Relaxed surfaces of Ba6Al2O9 (I4/m)

Miller indices refer to the conventional cell with roughly a = 7.2 Å, c = 11.6 Å. A slab's termination, or an adsorbate's site, needn't be the most stable one. Unless it was free, the lattice is the bulk crystal's, which may come from another functional.

A (101) slab (4 Al, 12 Ba and 18 O atoms), relaxed in r2SCAN+rVV10:
34
Lattice="7.1834 0 0 -3.5917 6.7644 0 0 0 27.4159" pbc="T T F"
O 5.557 0.322 8.425
Ba 2.231 4.434 8.675
O 0.86 2 8.983
Al -0.13 0.548 9.319
O -2.765 5.784 9.283
Ba 3.208 0.52 9.376
Ba -1.359 3.515 9.554
O 3.573 2.957 10.519
O 0.662 5.006 10.554
O 6.565 0.849 11.04
Ba 1.289 2.438 11.739
O 2.461 0.027 12.046
Ba 3.664 5.289 12.127
Al -0.058 5.376 12.149
O -0.937 3.868 12.474
Ba 4.764 1.711 12.6
O 1.112 5.836 13.39
O 2.48 3.014 14.026
Ba 2.419 0.375 14.816
O 4.528 4.983 14.942
Al 3.649 3.475 15.267
Ba -0.072 3.562 15.289
O 4.723 2.059 15.37
Ba 2.303 6.412 15.677
O 0.618 1.237 16.376
O 2.93 3.845 16.862
O 0.018 5.893 16.897
Ba -2.233 5.335 17.862
Ba 3.976 1.566 18.04
Al 0.13 1.539 18.097
O -0.827 3.067 18.133
O 6.323 0.086 18.433
Ba 1.361 4.416 18.741
O 1.626 1.765 18.991

A (112) slab (6 Al, 18 Ba and 27 O atoms), relaxed in r2SCAN+rVV10:
51
Lattice="7.6588 0 0 0 10.1589 0 0 0 27.2959" pbc="T T F"
Ba 7.602 0.12 8.242
O 0.176 2.666 8.349
Ba 0.595 5.125 8.441
O 6.201 6.278 9.281
Ba 3.83 7.433 9.253
O 0.976 8.022 9.272
O 5.916 9.049 9.5
O 2.95 5.128 9.765
Al 6.989 7.699 9.949
Al 7.122 2.574 9.978
O 5.396 2.36 10.148
Ba 2.911 2.665 10.255
O 0.333 1.126 10.6
O 0.078 3.989 10.86
Ba 5.345 5.031 11.552
O 7.212 7.49 11.681
Ba 5.529 0.109 11.844
Ba 1.625 9.368 11.806
Ba 1.69 5.845 11.854
O 3.871 7.705 11.858
O 3.114 1.185 12.74
O 2.901 3.916 12.984
Ba 0.573 2.446 13.072
O 5.578 2.692 13.331
O 0 0 13.648
Al 3.834 2.553 13.635
Al 3.825 7.606 13.661
O 2.081 7.467 13.965
Ba 7.086 7.713 14.224
O 4.758 6.242 14.312
O 4.545 8.974 14.556
O 3.787 2.454 15.438
Ba 5.969 4.314 15.442
Ba 6.034 0.791 15.49
Ba 2.13 10.05 15.452
O 0.447 2.669 15.615
Ba 2.314 5.128 15.744
O 7.581 6.17 16.436
O 7.326 9.033 16.696
Ba 4.748 7.494 17.041
O 2.263 7.799 17.148
Al 0.67 2.46 17.347
Al 0.536 7.585 17.318
O 4.709 5.031 17.531
O 1.743 1.11 17.795
O 6.683 2.137 18.024
Ba 3.829 2.726 18.043
O 1.458 3.881 18.015
Ba 7.064 5.034 18.855
O 7.483 7.493 18.947
Ba 0.057 10.039 19.054

A (301) slab (10 Al, 30 Ba and 45 O atoms), relaxed in r2SCAN+rVV10 with the first 33 atoms held:
85
Lattice="7.1834 0 0 -3.5917 17.5673 0 0 0 28.3097" pbc="T T F"
O 2.428 4.051 11.87
Ba -1.209 11.692 11.906
Ba 0 2.704 12.376
Al 3.592 2.805 12.397
O 2.428 7.486 12.588
O -0.77 15.611 12.592
O 4.362 9.742 12.657
Ba 2.297 11.469 12.972
Ba 1.295 17.32 12.994
O 2.822 1.48 13.309
O 4.756 3.736 13.378
O 4.362 13.178 13.374
Al 3.592 8.416 13.569
Ba 0 8.518 13.59
O 4.756 7.171 14.096
Ba -2.383 17.098 14.059
O 0 11.222 14.155
O 2.428 15.273 14.214
Ba 2.383 5.346 14.25
Ba 0 13.926 14.72
Al 3.592 14.027 14.741
O 6.019 1.141 14.932
O 2.822 9.266 14.936
O 0.77 3.397 15
Ba 5.889 5.124 15.316
Ba 4.887 10.975 15.338
O 0.77 6.833 15.718
O 2.822 12.702 15.653
O -2.428 14.958 15.722
Al 0 2.071 15.913
Ba 3.592 2.173 15.934
O 1.164 0.826 16.44
Ba 1.209 10.752 16.403
Ba -0.879 6.476 8.031
O 5.637 2.989 8.291
O 0.924 4.742 8.254
O 0.795 8.227 8.8
Ba 3.384 3.785 9.046
Al -0.06 3.534 9.067
Ba 0.375 12.262 9.176
Ba 5.863 0.659 9.427
O 4.018 6.426 9.425
O 0.879 2.093 9.574
O -1.272 10.329 9.566
Al 0.029 9.176 10.047
Ba 3.661 8.941 10.107
O -1.288 13.944 10.261
O 0.91 16.089 10.385
O -0.536 4.464 10.544
Ba 1.438 6.205 10.518
Ba 2.308 0.279 10.61
O 1.197 10.351 10.782
O 4.334 1.916 11.039
O -0.615 7.949 11.168
Al -0.01 14.798 11.181
Ba 3.536 14.815 11.431
O 1.114 13.432 11.531
Ba 4.952 5.892 11.696
O 3.61 17.436 11.695
O 3.574 5.008 16.615
Ba 2.232 16.552 16.613
O -1.114 9.012 16.779
Ba 3.648 7.629 16.879
Al 0.01 7.646 17.129
O 0.615 14.495 17.142
O 6.441 2.961 17.271
O -1.197 12.093 17.527
Ba 1.284 4.598 17.7
O 4.128 0.413 17.766
Ba -1.438 16.239 17.791
O -0.91 6.355 17.925
O 1.288 8.5 18.049
Ba 3.523 13.503 18.202
Al -0.029 13.268 18.263
O 2.713 2.784 18.736
O 1.272 12.115 18.744
Ba 4.912 4.218 18.883
O 3.166 16.018 18.884
Ba -0.375 10.182 19.134
Al 3.651 1.343 19.243
Ba 0.207 1.092 19.264
O -0.795 14.217 19.509
O 5.138 1.888 20.018
O 2.668 0.134 20.055
Ba 0.879 15.968 20.279

A (101) slab (6 Al, 18 Ba and 27 O atoms), relaxed in r2SCAN+rVV10 with the first 19 atoms held:
51
Lattice="7.1834 0 0 -3.5917 6.7644 0 0 0 33.5031" pbc="T T F"
O 1.164 5.911 13.429
O 2.428 2.939 13.987
Ba 2.383 0.356 14.805
O 4.362 5.031 14.833
Al 3.592 3.472 15.23
O 4.756 2.121 15.292
Ba 0 3.56 15.285
Ba 2.297 6.542 15.727
O 0.77 1.241 16.697
O 2.822 3.795 16.806
O 0 5.9 16.752
Ba -2.297 5.259 17.776
Ba 3.592 1.476 18.218
O -1.164 2.915 18.211
Al 0 1.565 18.273
O 6.413 0.005 18.67
Ba 1.209 4.681 18.698
O 1.164 2.097 19.516
O -1.164 5.889 20.074
O 5.59 0.292 8.388
Ba 2.275 4.432 8.66
O 0.883 2.012 8.943
Al -0.1 0.554 9.28
O -2.717 5.801 9.258
Ba 3.265 0.521 9.379
Ba -1.312 3.549 9.554
O 3.622 2.97 10.491
O 0.73 5.007 10.59
O 6.574 0.867 10.995
Ba 1.316 2.423 11.692
O 2.495 0.013 12.044
Ba 3.662 5.316 12.113
Al 0.006 5.388 12.184
Ba 4.788 1.75 12.595
O -0.835 3.87 12.555
O 4.427 1.166 20.948
Ba -1.196 3.286 20.908
Al -0.006 6.412 21.319
Ba 3.522 6.485 21.39
O 1.097 5.024 21.459
Ba 2.276 2.614 21.811
O 4.202 4.169 22.509
O 2.862 0.029 22.913
O -0.031 2.066 23.012
Ba 4.904 1.487 23.949
Ba 0.326 4.515 24.124
Al 3.692 4.482 24.224
O 2.717 6 24.245
O 2.709 3.024 24.56
Ba 1.317 0.604 24.843
O -1.998 4.745 25.115
